Relaxed structures from a DFT study of the aqueous equilibrium [BF2(OH)2]⁻ ⇌ [BOF2(OH)]²⁻ + H⁺

They can include metastable forms and fragments. Learned potentials proposed many of the starting structures.

A dissolved species (1 B, 2 F, 1 H and 2 O atoms, charge -2, singlet), relaxed in B3LYP-D4 in a continuum of water:
6
pbc="F F F"
B 0.178 -0.063 0.351
F -1.133 0.477 0.88
F 0.893 1.227 0.007
O 0.851 -0.852 1.236
O -0.15 -0.703 -0.956
H -0.639 -0.087 -1.519

A dissolved species (1 B, 2 F, 1 H and 2 O atoms, charge -2, singlet), relaxed in B3LYP-D4 in a continuum of water:
6
pbc="F F F"
B -0.063 -0.197 -0.247
F 0.805 -1.43 -0.2
F -1.431 -0.815 -0.1
O 0.092 0.549 -1.381
O 0.183 0.488 1.062
H 0.414 1.405 0.866

A dissolved species with 12 outer waters (1 B, 2 F, 25 H and 14 O atoms, charge -2, singlet), relaxed in B3LYP-D4 in a continuum of water:
42
pbc="F F F"
B -0.839 0.136 -1.641
F -0.89 -1.274 -2.159
F -1.639 0.869 -2.624
O 0.559 0.585 -1.77
O -1.334 0.227 -0.346
H 0.867 0.649 -2.698
O -1.729 2.129 3.293
H -1.514 2.332 2.337
H -2.481 2.699 3.508
O -2.796 -3.723 0.383
H -2.82 -4.158 1.248
H -1.835 -3.549 0.211
O 1.889 0.765 -4.253
H 2.749 0.727 -3.766
H 1.852 1.658 -4.627
O -2.284 -0.596 3.196
H -2.77 -0.718 2.343
H -2.153 0.378 3.269
O -0.199 -3.035 -0.171
H -0.398 -2.469 -0.948
H -0.048 -2.371 0.543
O 1.589 2.479 -0.07
H 1.93 1.89 0.636
H 1.224 1.843 -0.735
O 2.695 -0.784 -0.796
H 1.854 -0.368 -1.117
H 2.784 -0.437 0.116
O 2.327 0.434 1.728
H 2.721 0.396 2.612
H 1.452 -0.046 1.786
O -1.163 2.573 0.706
H -0.211 2.753 0.564
H -1.273 1.653 0.264
O 4.166 0.486 -2.703
H 4.46 1.342 -2.356
H 3.714 0.04 -1.939
O -3.421 -0.956 0.677
H -2.636 -0.514 0.207
H -3.272 -1.919 0.562
O 0.013 -0.867 1.53
H -0.654 -0.863 2.249
H -0.484 -0.398 0.749
